Relaxed structures from a DFT study of gaseous GeCl3(NEt2); name: trichloro(diethylamino)germane

They can include metastable forms and fragments. An ion may have rearranged or come apart. Learned potentials proposed many of the starting structures.

The neutral form of GeCl3(NEt2) (4 C, 3 Cl, 1 Ge, 10 H and 1 N atoms, singlet), relaxed in ωB97X-D3(BJ):
19
pbc="F F F"
Ge -1.833 0.559 1.111
Cl -1.477 1.583 2.933
Cl -2.633 -1.361 1.609
Cl -3.364 1.56 0.034
C 1.34 -1.066 1.178
C 0.953 0.363 0.803
N -0.337 0.495 0.121
C -0.478 -0.177 -1.176
C 0.495 0.357 -2.222
H 1.452 -1.708 0.29
H 2.302 -1.072 1.715
H 0.581 -1.523 1.833
H 1.727 0.81 0.158
H 0.92 0.989 1.707
H -1.507 -0.007 -1.53
H -0.362 -1.273 -1.076
H 0.404 1.45 -2.313
H 1.54 0.116 -1.975
H 0.277 -0.094 -3.202

The cation of GeCl3(NEt2) (4 C, 3 Cl, 1 Ge, 10 H and 1 N atoms, charge +1, doublet), relaxed in ωB97X-D3(BJ):
19
pbc="F F F"
Ge -1.818 -0.09 1.123
Cl -2.081 1.909 1.662
Cl -1.443 -1.365 2.728
Cl -3.292 -0.79 -0.177
C 1.567 0.615 1.611
C 1.07 -0.454 0.617
N -0.205 -0.05 0.066
C -0.254 0.516 -1.266
C -0.211 -0.601 -2.327
H 0.885 0.719 2.468
H 2.548 0.295 1.99
H 1.679 1.591 1.118
H 0.93 -1.413 1.142
H 1.785 -0.586 -0.207
H 0.62 1.181 -1.378
H -1.174 1.109 -1.37
H 0.711 -1.195 -2.25
H -1.08 -1.265 -2.233
H -0.236 -0.127 -3.319

The anion of GeCl3(NEt2) (4 C, 3 Cl, 1 Ge, 10 H and 1 N atoms, charge -1, doublet), relaxed in ωB97X-D3(BJ):
19
pbc="F F F"
Ge -1.904 0.01 1.143
Cl -1.55 2.027 2.093
Cl -1.308 -1.373 2.979
Cl -3.459 0.579 -0.57
C 1.581 -1.657 0.702
C 0.907 -0.287 0.792
N -0.387 -0.253 0.124
C -0.328 0.052 -1.296
C -0.133 1.537 -1.615
H 1.713 -1.97 -0.347
H 2.577 -1.642 1.181
H 0.958 -2.407 1.212
H 1.572 0.488 0.362
H 0.783 -0.019 1.851
H -1.254 -0.296 -1.776
H 0.496 -0.537 -1.746
H -0.988 2.119 -1.239
H 0.781 1.935 -1.145
H -0.054 1.697 -2.705
